Relaxed structures from a DFT study of these cases:
- the reaction N-H* + Ru(EtCp)2 → N-Ru(EtCp)* + EtCpH (Ru(EtCp)2 = bis(ethylcyclopentadienyl)ruthenium) on AlN(0001), with NH2 on three in four of the top Al atoms and NH3 on the rest
- bis(ethylcyclopentadienyl)ruthenium adsorbed on AlN(0001), with NH2 on three in four of the top Al atoms and NH3 on the rest

They can include metastable forms and reference structures, such as a clean host or a free molecule. Learned potentials proposed many of the starting structures, and made any amorphous part.

A slab (Al48C14H54N60Ru), relaxed in r2SCAN+rVV10 with the first 57 atoms held:
177
Lattice="10.7517 0 0 -5.3759 9.3113 0 0 0 32.5" pbc="T T F"
H 1.787 0.009 6
H -0.886 1.552 6
H 1.786 3.095 6
H 7.163 3.113 6
H 4.49 4.656 6
H 1.787 6.216 6
H 7.163 6.199 6
H -0.885 7.759 6
H 1.787 9.303 6
N 7.169 0.002 7.022
N 4.48 1.552 7.023
N 9.854 1.552 7.022
N 1.793 3.106 7.022
N 7.169 3.103 7.022
N -0.896 4.656 7.023
N 4.478 4.656 7.022
N -3.583 6.209 7.023
N 1.793 6.206 7.022
N -0.897 7.76 7.023
N 4.48 7.759 7.023
N -3.583 9.31 7.023
Al 3.621 0.063 7.587
Al 0.896 1.552 7.617
Al 6.199 1.552 7.587
Al 3.62 3.04 7.587
Al -1.755 3.167 7.587
Al 0.823 4.656 7.587
Al 6.272 4.656 7.617
Al -1.755 6.144 7.587
Al 3.62 6.271 7.587
Al 0.896 7.76 7.617
Al 6.199 7.759 7.587
Al 3.621 9.248 7.587
N 3.584 0 9.482
N 8.96 0 9.482
N 0.896 1.552 9.482
N 6.272 1.552 9.482
N -1.792 3.104 9.482
N 3.584 3.104 9.482
N 0.896 4.656 9.482
N 6.272 4.656 9.482
N -1.792 6.208 9.482
N 3.584 6.208 9.482
N -4.48 7.759 9.482
N 0.896 7.759 9.482
Al 1.792 0 10.07
Al 7.168 0 10.07
Al -0.896 1.552 10.07
Al 4.48 1.552 10.07
Al 1.792 3.104 10.07
Al 7.168 3.104 10.07
Al -0.896 4.656 10.07
Al 4.48 4.656 10.07
Al -3.584 6.208 10.07
Al 1.792 6.208 10.07
Al -0.896 7.759 10.07
Al 4.48 7.759 10.07
N 1.788 0.006 11.946
N 1.788 3.1 11.948
N 4.485 4.654 11.948
N 1.791 6.213 11.948
N 7.165 6.202 11.947
N -0.889 7.759 11.947
N -0.894 1.55 11.955
N 4.482 1.553 11.957
N 7.169 3.106 11.954
N -0.895 4.653 11.957
N 4.478 7.76 11.956
N 1.79 9.31 11.954
Al 8.956 0.003 12.571
Al 0.894 1.553 12.584
Al 6.277 1.554 12.57
Al 3.578 3.109 12.559
Al 8.959 3.098 12.572
Al 0.903 4.658 12.56
Al 6.272 4.653 12.582
Al -1.794 6.212 12.555
Al 3.583 6.201 12.56
Al -4.475 7.76 12.554
Al 0.898 7.76 12.583
Al -1.795 9.306 12.554
N 3.573 3.108 14.437
N 0.906 4.663 14.439
N -1.793 6.213 14.43
N 3.587 6.197 14.439
N -4.474 7.76 14.429
N -1.797 9.304 14.429
N 0.893 1.554 14.464
N 6.272 1.558 14.458
N -1.786 3.1 14.462
N 6.272 4.652 14.462
N 0.9 7.761 14.463
N 3.577 9.307 14.461
Al 4.467 1.548 14.969
Al -0.89 4.667 14.977
Al 4.488 7.749 14.978
Al 7.157 0.001 15.091
Al 9.86 1.54 15.092
Al 1.783 3.106 15.076
Al 7.173 3.111 15.091
Al 4.484 4.646 15.072
Al -3.582 6.213 15.063
Al 1.8 6.215 15.076
Al -0.898 7.758 15.069
Al -3.582 9.309 15.071
N 7.026 0.05 16.938
N 1.827 0.052 16.931
N 9.891 1.407 16.938
N 4.371 1.557 16.902
N 1.678 3.139 16.938
N 7.274 3.196 16.938
N 4.497 4.539 16.934
N -0.824 4.74 16.913
N 7.102 6.207 16.92
N 1.883 6.291 16.938
N -0.865 7.701 16.927
N 4.528 7.663 16.916
H 0.942 0.461 17.234
H 3.484 1.092 17.18
H 4.391 2.543 17.212
H 0.021 4.229 17.224
H 7.175 5.225 17.19
H -0.785 5.739 17.196
H 5.372 7.123 17.192
H 3.662 7.193 17.231
H -0.072 8.267 17.231
H 5.159 1.033 17.288
H 1.647 2.206 17.336
H -1.666 4.315 17.303
H 5.325 4.959 17.346
H 1.092 6.79 17.331
H 4.593 8.608 17.3
H 7.16 0.947 17.383
H 9.06 1.071 17.403
H 8.007 2.663 17.384
H 2.485 3.558 17.387
H 3.737 5.052 17.369
H 1.833 5.384 17.39
H -2.865 6.643 17.391
H -1.654 8.135 17.391
H -3.536 8.459 17.388
H -0.412 2.099 17.522
H 2.027 8.634 17.531
H 6.471 3.228 17.551
H 7.795 4.702 19.066
H 4.417 3.487 19.28
H 5.928 1.138 19.406
H 3.503 0.441 19.572
H 8.363 1.992 19.576
H -0.79 8.361 19.723
H -0.779 2.593 19.931
C 7.881 4.7 20.141
C -1.099 9.296 20.195
C 4.526 3.369 20.349
C 5.464 0.933 20.377
C 9.001 2.36 20.388
H -3.7 6.699 20.711
C 8.405 3.623 20.928
H 9.537 0.341 20.965
H 6.233 0.445 20.983
C 5.065 2.222 21.018
C -3.273 5.755 21.014
H 3.731 5.311 21.138
H -1.55 9.056 21.16
C 4.165 4.341 21.333
C 9.189 1.265 21.429
Ru 6.308 3.967 21.45
H 8.249 1.059 21.946
H -0.825 1.558 22.178
C 8.316 4.027 22.3
C 5.028 2.498 22.424
C -3.005 5.337 22.352
C 4.475 3.801 22.618
H 5.362 1.827 23.202
H 8.626 3.443 23.152
H -3.199 5.908 23.248
H 4.321 4.292 23.567

A slab (Al48H36N60), relaxed in r2SCAN+rVV10 with the first 57 atoms held:
144
Lattice="10.7517 0 0 -5.3759 9.3113 0 0 0 32.5" pbc="T T F"
H 1.787 0.009 6
H -0.886 1.552 6
H 1.786 3.095 6
H 7.163 3.113 6
H 4.49 4.656 6
H 1.787 6.216 6
H 7.163 6.199 6
H -0.885 7.759 6
H 1.787 9.303 6
N 7.169 0.002 7.022
N 4.48 1.552 7.023
N 9.854 1.552 7.022
N 1.793 3.106 7.022
N 7.169 3.103 7.022
N -0.896 4.656 7.023
N 4.478 4.656 7.022
N -3.583 6.209 7.023
N 1.793 6.206 7.022
N -0.897 7.76 7.023
N 4.48 7.759 7.023
N -3.583 9.31 7.023
Al 3.621 0.063 7.587
Al 0.896 1.552 7.617
Al 6.199 1.552 7.587
Al 3.62 3.04 7.587
Al -1.755 3.167 7.587
Al 0.823 4.656 7.587
Al 6.272 4.656 7.617
Al -1.755 6.144 7.587
Al 3.62 6.271 7.587
Al 0.896 7.76 7.617
Al 6.199 7.759 7.587
Al 3.621 9.248 7.587
N 3.584 0 9.482
N 8.96 0 9.482
N 0.896 1.552 9.482
N 6.272 1.552 9.482
N -1.792 3.104 9.482
N 3.584 3.104 9.482
N 0.896 4.656 9.482
N 6.272 4.656 9.482
N -1.792 6.208 9.482
N 3.584 6.208 9.482
N -4.48 7.759 9.482
N 0.896 7.759 9.482
Al 1.792 0 10.07
Al 7.168 0 10.07
Al -0.896 1.552 10.07
Al 4.48 1.552 10.07
Al 1.792 3.104 10.07
Al 7.168 3.104 10.07
Al -0.896 4.656 10.07
Al 4.48 4.656 10.07
Al -3.584 6.208 10.07
Al 1.792 6.208 10.07
Al -0.896 7.759 10.07
Al 4.48 7.759 10.07
N 1.79 0.006 11.948
N -0.889 1.552 11.947
N 7.166 3.109 11.947
N 7.164 6.204 11.948
N -0.891 7.757 11.948
N 1.788 9.306 11.947
N 4.479 1.552 11.957
N 1.79 3.103 11.955
N -0.895 4.657 11.957
N 4.482 4.654 11.953
N 1.792 6.21 11.955
N 4.48 7.758 11.957
Al 8.957 0.005 12.556
Al 0.897 1.553 12.582
Al 6.278 1.552 12.555
Al 3.58 3.106 12.571
Al 8.958 3.098 12.555
Al 0.9 4.658 12.571
Al 6.27 4.657 12.582
Al -1.798 6.212 12.559
Al 3.584 6.202 12.571
Al -4.473 7.762 12.56
Al 0.896 7.757 12.583
Al -1.793 9.304 12.559
N 8.957 0.007 14.432
N 6.278 1.551 14.431
N 8.956 3.098 14.431
N -1.804 6.211 14.439
N -4.47 7.767 14.439
N -1.79 9.3 14.438
N 0.898 1.553 14.463
N 3.576 3.1 14.46
N 0.896 4.665 14.461
N 6.269 4.657 14.463
N 3.591 6.203 14.46
N 0.896 7.756 14.463
Al 4.486 1.542 14.975
Al -0.908 4.654 14.976
Al 4.486 7.772 14.976
Al 1.799 0.007 15.073
Al 7.169 0.003 15.07
Al 9.853 1.551 15.072
Al 1.78 3.106 15.09
Al 7.17 3.101 15.068
Al 4.485 4.645 15.092
Al 1.8 6.217 15.091
Al 7.157 6.21 15.073
Al -0.894 7.749 15.074
N 7.101 0.003 16.93
N 1.879 0.078 16.934
N 4.527 1.453 16.912
N 9.883 1.498 16.931
N 1.651 3.146 16.937
N 7.2 3.16 16.928
N 4.507 4.504 16.938
N -1.006 4.668 16.911
N 7.043 6.243 16.934
N 1.899 6.308 16.939
N -0.871 7.64 16.935
N 4.537 7.844 16.913
H 5.375 0.918 17.186
H 3.665 0.977 17.228
H -0.07 2.059 17.231
H 6.312 3.567 17.224
H -1.895 4.205 17.188
H -0.985 5.656 17.222
H 5.379 7.327 17.224
H 1.816 8.343 17.23
H 4.581 8.842 17.194
H 1.093 0.585 17.329
H 4.588 2.397 17.298
H -0.22 4.145 17.3
H 7.014 5.308 17.328
H 3.686 7.425 17.291
H -0.051 8.087 17.332
H 7.88 0.466 17.384
H 9.095 1.949 17.382
H 7.212 2.257 17.387
H 1.773 4.037 17.396
H 3.666 4.165 17.384
H 2.6 5.748 17.404
H -2.907 6.664 17.39
H -1.64 8.13 17.378
H -3.559 8.48 17.378
H 2.031 2.414 17.522
H 4.941 5.204 17.526
H 1.072 6.358 17.518

A slab (Al48H36N60), relaxed in r2SCAN+rVV10 with the first 57 atoms held:
144
Lattice="10.7517 0 0 -5.3759 9.3113 0 0 0 32.5" pbc="T T F"
H 1.787 0.009 6
H -0.886 1.552 6
H 1.786 3.095 6
H 7.163 3.113 6
H 4.49 4.656 6
H 1.787 6.216 6
H 7.163 6.199 6
H -0.885 7.759 6
H 1.787 9.303 6
N 7.169 0.002 7.022
N 4.48 1.552 7.023
N 9.854 1.552 7.022
N 1.793 3.106 7.022
N 7.169 3.103 7.022
N -0.896 4.656 7.023
N 4.478 4.656 7.022
N -3.583 6.209 7.023
N 1.793 6.206 7.022
N -0.897 7.76 7.023
N 4.48 7.759 7.023
N -3.583 9.31 7.023
Al 3.621 0.063 7.587
Al 0.896 1.552 7.617
Al 6.199 1.552 7.587
Al 3.62 3.04 7.587
Al -1.755 3.167 7.587
Al 0.823 4.656 7.587
Al 6.272 4.656 7.617
Al -1.755 6.144 7.587
Al 3.62 6.271 7.587
Al 0.896 7.76 7.617
Al 6.199 7.759 7.587
Al 3.621 9.248 7.587
N 3.584 0 9.482
N 8.96 0 9.482
N 0.896 1.552 9.482
N 6.272 1.552 9.482
N -1.792 3.104 9.482
N 3.584 3.104 9.482
N 0.896 4.656 9.482
N 6.272 4.656 9.482
N -1.792 6.208 9.482
N 3.584 6.208 9.482
N -4.48 7.759 9.482
N 0.896 7.759 9.482
Al 1.792 0 10.07
Al 7.168 0 10.07
Al -0.896 1.552 10.07
Al 4.48 1.552 10.07
Al 1.792 3.104 10.07
Al 7.168 3.104 10.07
Al -0.896 4.656 10.07
Al 4.48 4.656 10.07
Al -3.584 6.208 10.07
Al 1.792 6.208 10.07
Al -0.896 7.759 10.07
Al 4.48 7.759 10.07
N -0.889 1.55 11.945
N 7.167 3.111 11.946
N 1.787 9.307 11.945
N 1.794 0.005 11.951
N 4.478 1.551 11.958
N 1.788 3.103 11.951
N -0.895 4.658 11.958
N 4.483 4.653 11.951
N 1.793 6.212 11.952
N 7.162 6.207 11.951
N -0.893 7.755 11.951
N 4.481 7.758 11.958
Al 8.954 0.004 12.553
Al 0.898 1.552 12.582
Al 6.278 1.555 12.553
Al 3.578 3.107 12.567
Al 8.959 3.097 12.553
Al 0.902 4.66 12.567
Al 6.271 4.657 12.582
Al -1.8 6.211 12.567
Al 3.584 6.2 12.567
Al -4.473 7.765 12.567
Al 0.895 7.758 12.582
Al -1.79 9.303 12.567
N 8.947 0.004 14.428
N 6.282 1.561 14.428
N 8.963 3.091 14.427
N 0.898 1.551 14.46
N 3.572 3.101 14.451
N 0.899 4.668 14.451
N 6.272 4.657 14.461
N -1.811 6.203 14.451
N 3.593 6.199 14.451
N -4.474 7.779 14.452
N 0.895 7.759 14.461
N -1.778 9.297 14.452
Al 4.489 1.551 14.969
Al -0.902 4.648 14.969
Al 4.477 7.768 14.969
Al 1.81 0.018 15.084
Al 7.16 0.007 15.064
Al 9.855 1.542 15.062
Al 1.779 3.109 15.088
Al 7.178 3.108 15.063
Al 4.483 4.642 15.089
Al 1.803 6.217 15.088
Al 7.144 6.214 15.084
Al -0.89 7.735 15.085
N 7.037 0.02 16.926
N 1.952 0.155 16.926
N 9.904 1.428 16.922
N 4.583 1.544 16.9
N 1.63 3.162 16.932
N 7.254 3.204 16.924
N 4.517 4.489 16.933
N -0.954 4.571 16.9
N 1.927 6.32 16.932
N 6.957 6.269 16.927
N -0.838 7.545 16.927
N 4.438 7.856 16.9
H 5.416 0.979 17.174
H -0.023 1.936 17.238
H 4.697 2.517 17.211
H 6.403 3.668 17.24
H -0.165 3.99 17.211
H -1.857 4.128 17.174
H 3.54 7.466 17.214
H 1.691 8.361 17.236
H 4.507 8.862 17.171
H 3.712 1.153 17.269
H -0.86 5.523 17.266
H 5.214 7.3 17.269
H 7.813 0.453 17.411
H 9.137 1.888 17.399
H 7.234 2.311 17.4
H 1.805 4.028 17.419
H 3.688 4.206 17.432
H 2.599 5.741 17.413
H -3.583 7.137 17.396
H -1.691 7.302 17.408
H -2.774 8.852 17.397
H 1.131 0.274 17.505
H 1.978 2.377 17.466
H 5.033 5.181 17.461
H 7.268 5.498 17.503
H 1.076 6.401 17.472
H -0.31 8.193 17.497

A slab (Al48C7H44N60Ru), relaxed in r2SCAN+rVV10 with the first 57 atoms held:
160
Lattice="10.7517 0 0 -5.3759 9.3113 0 0 0 32.5" pbc="T T F"
H 1.787 0.009 6
H -0.886 1.552 6
H 1.786 3.095 6
H 7.163 3.113 6
H 4.49 4.656 6
H 1.787 6.216 6
H 7.163 6.199 6
H -0.885 7.759 6
H 1.787 9.303 6
N 7.169 0.002 7.022
N 4.48 1.552 7.023
N 9.854 1.552 7.022
N 1.793 3.106 7.022
N 7.169 3.103 7.022
N -0.896 4.656 7.023
N 4.478 4.656 7.022
N -3.583 6.209 7.023
N 1.793 6.206 7.022
N -0.897 7.76 7.023
N 4.48 7.759 7.023
N -3.583 9.31 7.023
Al 3.621 0.063 7.587
Al 0.896 1.552 7.617
Al 6.199 1.552 7.587
Al 3.62 3.04 7.587
Al -1.755 3.167 7.587
Al 0.823 4.656 7.587
Al 6.272 4.656 7.617
Al -1.755 6.144 7.587
Al 3.62 6.271 7.587
Al 0.896 7.76 7.617
Al 6.199 7.759 7.587
Al 3.621 9.248 7.587
N 3.584 0 9.482
N 8.96 0 9.482
N 0.896 1.552 9.482
N 6.272 1.552 9.482
N -1.792 3.104 9.482
N 3.584 3.104 9.482
N 0.896 4.656 9.482
N 6.272 4.656 9.482
N -1.792 6.208 9.482
N 3.584 6.208 9.482
N -4.48 7.759 9.482
N 0.896 7.759 9.482
Al 1.792 0 10.07
Al 7.168 0 10.07
Al -0.896 1.552 10.07
Al 4.48 1.552 10.07
Al 1.792 3.104 10.07
Al 7.168 3.104 10.07
Al -0.896 4.656 10.07
Al 4.48 4.656 10.07
Al -3.584 6.208 10.07
Al 1.792 6.208 10.07
Al -0.896 7.759 10.07
Al 4.48 7.759 10.07
N 1.79 0.005 11.95
N -0.891 1.549 11.948
N 7.165 3.109 11.949
N 1.794 6.208 11.949
N 1.788 9.308 11.945
N 4.478 1.554 11.955
N 1.791 3.099 11.952
N -0.897 4.657 11.956
N 4.486 4.653 11.953
N 7.165 6.208 11.952
N -0.894 7.76 11.951
N 4.481 7.759 11.958
Al 3.58 0.002 12.563
Al 8.954 0.003 12.557
Al 0.897 1.55 12.586
Al 6.273 1.554 12.559
Al 3.582 3.107 12.577
Al 8.958 3.096 12.554
Al 0.902 4.654 12.559
Al 6.273 4.659 12.584
Al -1.798 6.212 12.562
Al 3.587 6.2 12.566
Al -4.473 7.765 12.571
Al 0.898 7.757 12.567
N 8.944 0 14.437
N 6.28 1.553 14.436
N 8.961 3.093 14.432
N 0.894 4.657 14.44
N 3.591 6.2 14.448
N 0.899 7.753 14.441
N -1.791 9.308 14.443
N 0.894 1.548 14.465
N 3.578 3.105 14.461
N 6.28 4.661 14.464
N -1.795 6.212 14.451
N -4.475 7.773 14.456
Al 4.488 1.541 15.029
Al -0.9 4.652 14.963
Al -0.888 7.773 15.033
Al 4.477 7.762 14.975
Al 1.808 0.011 15.102
Al 7.148 0.002 15.054
Al 9.855 1.54 15.065
Al 1.783 3.105 15.09
Al 7.171 3.103 15.058
Al 4.486 4.643 15.098
Al 1.795 6.202 15.064
Al 7.161 6.214 15.093
N 1.929 0.005 16.933
N 9.858 1.413 16.928
N 4.591 1.554 16.899
N 1.618 3.131 16.944
N 7.272 3.17 16.921
N -0.935 4.52 16.908
N 4.45 4.714 16.943
N 1.965 6.24 16.912
N 7.058 6.31 16.939
N -0.747 7.782 16.909
N 4.497 7.841 16.915
N 1.721 9.208 16.935
H 5.197 2.338 17.118
H -1.802 3.981 17.144
H 2.818 5.701 17.129
H 1.883 8.207 17.124
H -0.081 3.987 17.181
H 0.013 7.166 17.174
H 4.519 8.851 17.177
H 3.684 1.817 17.271
H -0.08 1.881 17.315
H 6.571 3.805 17.289
H -3.49 7.242 17.296
H 5.327 7.344 17.256
H -1.586 7.418 17.347
H 3.663 7.398 17.308
H 7.881 0.356 17.386
H 9.075 1.884 17.366
H 1.812 2.225 17.361
H 7.117 2.301 17.426
H 2.148 3.831 17.446
H 5.185 5.249 17.393
H -0.97 5.404 17.4
H 4.19 3.94 17.533
H -2.574 9.309 17.451
H 1.162 0.165 17.569
H 7.423 5.61 17.57
H 1.271 5.907 17.568
Ru 5.354 0.06 18.288
H 8.073 2.507 19.468
H 5.643 3.308 19.483
H -1.955 8.016 19.939
C 4.283 0.766 19.981
H 3.396 1.387 19.953
C -1.078 8.65 19.978
C 6.474 0.076 20.088
H 7.556 0.085 20.121
C 5.644 1.249 20.063
C 0.291 8.205 20.064
H 0.642 7.187 20.153
C 6.059 2.674 20.276
C 7.567 2.876 20.363
H 7.813 3.934 20.469
H 7.98 2.348 21.224
H 5.602 3.035 21.206

A slab (Al48C7H44N60Ru), relaxed in r2SCAN+rVV10 with the first 57 atoms held:
160
Lattice="10.7517 0 0 -5.3759 9.3113 0 0 0 32.5" pbc="T T F"
H 1.787 0.009 6
H -0.886 1.552 6
H 1.786 3.095 6
H 7.163 3.113 6
H 4.49 4.656 6
H 1.787 6.216 6
H 7.163 6.199 6
H -0.885 7.759 6
H 1.787 9.303 6
N 7.169 0.002 7.022
N 4.48 1.552 7.023
N 9.854 1.552 7.022
N 1.793 3.106 7.022
N 7.169 3.103 7.022
N -0.896 4.656 7.023
N 4.478 4.656 7.022
N -3.583 6.209 7.023
N 1.793 6.206 7.022
N -0.897 7.76 7.023
N 4.48 7.759 7.023
N -3.583 9.31 7.023
Al 3.621 0.063 7.587
Al 0.896 1.552 7.617
Al 6.199 1.552 7.587
Al 3.62 3.04 7.587
Al -1.755 3.167 7.587
Al 0.823 4.656 7.587
Al 6.272 4.656 7.617
Al -1.755 6.144 7.587
Al 3.62 6.271 7.587
Al 0.896 7.76 7.617
Al 6.199 7.759 7.587
Al 3.621 9.248 7.587
N 3.584 0 9.482
N 8.96 0 9.482
N 0.896 1.552 9.482
N 6.272 1.552 9.482
N -1.792 3.104 9.482
N 3.584 3.104 9.482
N 0.896 4.656 9.482
N 6.272 4.656 9.482
N -1.792 6.208 9.482
N 3.584 6.208 9.482
N -4.48 7.759 9.482
N 0.896 7.759 9.482
Al 1.792 0 10.07
Al 7.168 0 10.07
Al -0.896 1.552 10.07
Al 4.48 1.552 10.07
Al 1.792 3.104 10.07
Al 7.168 3.104 10.07
Al -0.896 4.656 10.07
Al 4.48 4.656 10.07
Al -3.584 6.208 10.07
Al 1.792 6.208 10.07
Al -0.896 7.759 10.07
Al 4.48 7.759 10.07
N 1.79 0.005 11.949
N -0.891 1.55 11.949
N 7.165 3.11 11.948
N 1.794 6.209 11.949
N -0.894 7.759 11.95
N 1.787 9.308 11.945
N 4.479 1.554 11.956
N 1.79 3.099 11.951
N -0.898 4.657 11.957
N 4.487 4.654 11.952
N 7.165 6.207 11.953
N 4.481 7.759 11.958
Al 3.58 0 12.562
Al 8.954 0.003 12.556
Al 0.897 1.55 12.585
Al 6.275 1.555 12.558
Al 3.581 3.108 12.575
Al 8.957 3.096 12.556
Al 0.901 4.654 12.557
Al 6.273 4.658 12.586
Al -1.797 6.213 12.564
Al 3.587 6.2 12.565
Al -4.473 7.765 12.57
Al 0.897 7.757 12.568
N 8.943 0.001 14.437
N 6.282 1.555 14.436
N 8.959 3.093 14.435
N 0.892 4.656 14.436
N 3.592 6.2 14.447
N 0.897 7.754 14.442
N -1.792 9.305 14.442
N 0.894 1.548 14.465
N 3.577 3.106 14.457
N 6.281 4.659 14.468
N -1.795 6.214 14.454
N -4.475 7.773 14.455
Al 4.488 1.541 15.015
Al -0.9 4.652 14.963
Al -0.888 7.774 15.046
Al 4.477 7.762 14.971
Al 1.808 0.012 15.101
Al 7.148 0.002 15.053
Al 9.855 1.54 15.066
Al 1.783 3.105 15.088
Al 7.172 3.103 15.07
Al 4.485 4.642 15.099
Al 1.794 6.201 15.057
Al 7.161 6.215 15.093
N 1.928 0.011 16.932
N 9.857 1.415 16.929
N 4.583 1.556 16.879
N 1.62 3.13 16.943
N 7.272 3.176 16.939
N -0.933 4.523 16.906
N 4.446 4.719 16.946
N 1.95 6.229 16.905
N 7.057 6.315 16.939
N -0.74 7.786 16.927
N 4.499 7.841 16.909
N 1.718 9.209 16.934
H 5.189 2.339 17.103
H -1.801 3.987 17.146
H 2.811 5.701 17.122
H 1.875 8.209 17.124
H 3.674 1.818 17.244
H -0.08 3.988 17.18
H 0.029 7.18 17.191
H 5.332 7.347 17.25
H 4.519 8.851 17.174
H -0.08 1.878 17.317
H 6.566 3.812 17.297
H -3.483 7.247 17.293
H 3.672 7.397 17.309
H 7.881 0.357 17.38
H 9.076 1.889 17.369
H 1.805 2.217 17.35
H 2.168 3.815 17.445
H 5.18 5.263 17.387
H -0.965 5.41 17.394
H -1.572 7.419 17.377
H 7.118 2.314 17.458
H 4.211 3.941 17.54
H 1.251 5.847 17.529
H -2.577 9.303 17.452
H 1.16 0.157 17.569
H 7.422 5.616 17.57
Ru 5.349 0.094 18.286
H 2.647 7.177 19.229
H 8.48 0.385 19.497
H 3.653 1.804 19.843
C 4.419 1.043 19.931
C 5.837 1.278 19.999
H 6.332 2.238 20.05
H -2.165 8.471 20.018
C -1.195 8.949 20.006
C 3.015 7.637 20.149
C 0.086 8.292 20.123
C 1.1 9.301 20.102
H 0.251 7.231 20.25
H 4.104 7.555 20.163
C 2.576 9.093 20.246
H 2.628 7.055 20.988
H 8.261 0.19 21.216

A slab (Al48C14H54N60Ru), relaxed in r2SCAN+rVV10 with the first 57 atoms held:
177
Lattice="10.7517 0 0 -5.3759 9.3113 0 0 0 32.5" pbc="T T F"
H 1.787 0.009 6
H -0.886 1.552 6
H 1.786 3.095 6
H 7.163 3.113 6
H 4.49 4.656 6
H 1.787 6.216 6
H 7.163 6.199 6
H -0.885 7.759 6
H 1.787 9.303 6
N 7.169 0.002 7.022
N 4.48 1.552 7.023
N 9.854 1.552 7.022
N 1.793 3.106 7.022
N 7.169 3.103 7.022
N -0.896 4.656 7.023
N 4.478 4.656 7.022
N -3.583 6.209 7.023
N 1.793 6.206 7.022
N -0.897 7.76 7.023
N 4.48 7.759 7.023
N -3.583 9.31 7.023
Al 3.621 0.063 7.587
Al 0.896 1.552 7.617
Al 6.199 1.552 7.587
Al 3.62 3.041 7.587
Al -1.755 3.167 7.587
Al 0.823 4.656 7.587
Al 6.272 4.656 7.617
Al -1.755 6.144 7.587
Al 3.62 6.271 7.587
Al 0.896 7.76 7.617
Al 6.199 7.759 7.587
Al 3.621 9.248 7.587
N 3.584 0 9.482
N 8.96 0 9.482
N 0.896 1.552 9.482
N 6.272 1.552 9.482
N -1.792 3.104 9.482
N 3.584 3.104 9.482
N 0.896 4.656 9.482
N 6.272 4.656 9.482
N -1.792 6.207 9.482
N 3.584 6.207 9.482
N -4.48 7.759 9.482
N 0.896 7.759 9.482
Al 1.792 0 10.07
Al 7.168 0 10.07
Al -0.896 1.552 10.07
Al 4.48 1.552 10.07
Al 1.792 3.104 10.07
Al 7.168 3.104 10.07
Al -0.896 4.656 10.07
Al 4.48 4.656 10.07
Al -3.584 6.207 10.07
Al 1.792 6.207 10.07
Al -0.896 7.759 10.07
Al 4.48 7.759 10.07
N 1.788 0.006 11.947
N 1.788 3.1 11.948
N 4.486 4.654 11.948
N 1.791 6.213 11.949
N 7.165 6.201 11.948
N -0.889 7.759 11.947
N -0.894 1.55 11.955
N 4.483 1.554 11.957
N 7.169 3.107 11.954
N -0.895 4.653 11.957
N 4.478 7.76 11.957
N 1.79 9.31 11.955
Al 8.956 0.003 12.572
Al 0.894 1.554 12.582
Al 6.278 1.554 12.571
Al 3.579 3.109 12.559
Al 8.96 3.098 12.572
Al 0.903 4.658 12.56
Al 6.272 4.653 12.584
Al -1.794 6.212 12.556
Al 3.584 6.201 12.56
Al -4.475 7.758 12.554
Al 0.898 7.761 12.584
Al -1.794 9.307 12.552
N 3.573 3.108 14.438
N 0.905 4.663 14.438
N -1.794 6.214 14.432
N 3.588 6.196 14.439
N -4.473 7.757 14.429
N -1.795 9.307 14.426
N 0.893 1.555 14.462
N 6.274 1.56 14.46
N -1.784 3.1 14.462
N 6.273 4.651 14.464
N 0.9 7.762 14.464
N 3.579 9.307 14.462
Al 4.469 1.55 14.97
Al -0.89 4.668 14.977
Al 4.489 7.749 14.979
Al 7.158 0.003 15.094
Al 9.861 1.542 15.092
Al 1.783 3.107 15.075
Al 7.177 3.112 15.095
Al 4.483 4.645 15.076
Al -3.583 6.209 15.068
Al 1.801 6.214 15.072
Al -0.9 7.761 15.067
Al -3.581 9.309 15.059
N 7.031 0.044 16.941
N 1.814 0.057 16.916
N 9.887 1.405 16.941
N 4.37 1.554 16.903
N 1.67 3.136 16.936
N 7.277 3.207 16.942
N 4.515 4.533 16.937
N -0.831 4.743 16.914
N 7.107 6.214 16.93
N 1.877 6.298 16.933
N -0.861 7.711 16.924
N 4.523 7.659 16.917
H 0.917 0.46 17.194
H 3.477 1.096 17.166
H 4.394 2.537 17.225
H 0.013 4.231 17.228
H 7.207 5.245 17.238
H -0.785 5.744 17.188
H 5.369 7.126 17.199
H 3.658 7.183 17.228
H -0.061 8.271 17.224
H 5.146 1.019 17.297
H 1.628 2.202 17.328
H -1.678 4.326 17.302
H 5.333 4.986 17.33
H 1.061 6.776 17.303
H 4.579 8.601 17.308
H 7.142 0.931 17.411
H 9.048 1.065 17.39
H 7.977 2.648 17.409
H 2.466 3.551 17.406
H 3.745 5.001 17.399
H 1.848 5.397 17.397
H -2.865 6.689 17.367
H -1.637 8.139 17.415
H -3.549 8.469 17.383
H -0.433 2.107 17.527
H 6.448 3.258 17.519
H 2.034 8.618 17.52
H 2.626 0.738 19.13
H -1.717 6.517 19.31
H 0.793 7.49 19.434
H -5.004 9.293 19.411
H 5.07 1.736 19.726
H -4.274 7.807 20.023
C 3.029 0.892 20.121
C -1.17 6.743 20.212
C 0.16 7.259 20.277
C -4.941 8.635 20.28
C 4.323 1.41 20.435
H 4.814 8.23 20.465
Ru -1.212 8.684 21.21
C 2.355 0.585 21.347
C 0.953 0.08 21.498
C -1.643 6.581 21.55
H 0.292 0.933 21.698
C 0.505 7.411 21.654
H -2.614 6.208 21.841
C 4.457 1.432 21.856
H 1.446 7.784 22.028
C 3.245 0.925 22.417
H 5.321 1.774 22.407
H -4.472 8.754 22.386
C -0.61 6.995 22.453
H 3.026 0.819 23.47
C -0.674 6.921 23.946
H -0.374 5.913 24.261
H -1.718 7.036 24.254
H -0.073 8.96 24.343
H 1.251 7.799 24.436
C 0.194 7.95 24.659
H 0.072 7.879 25.741
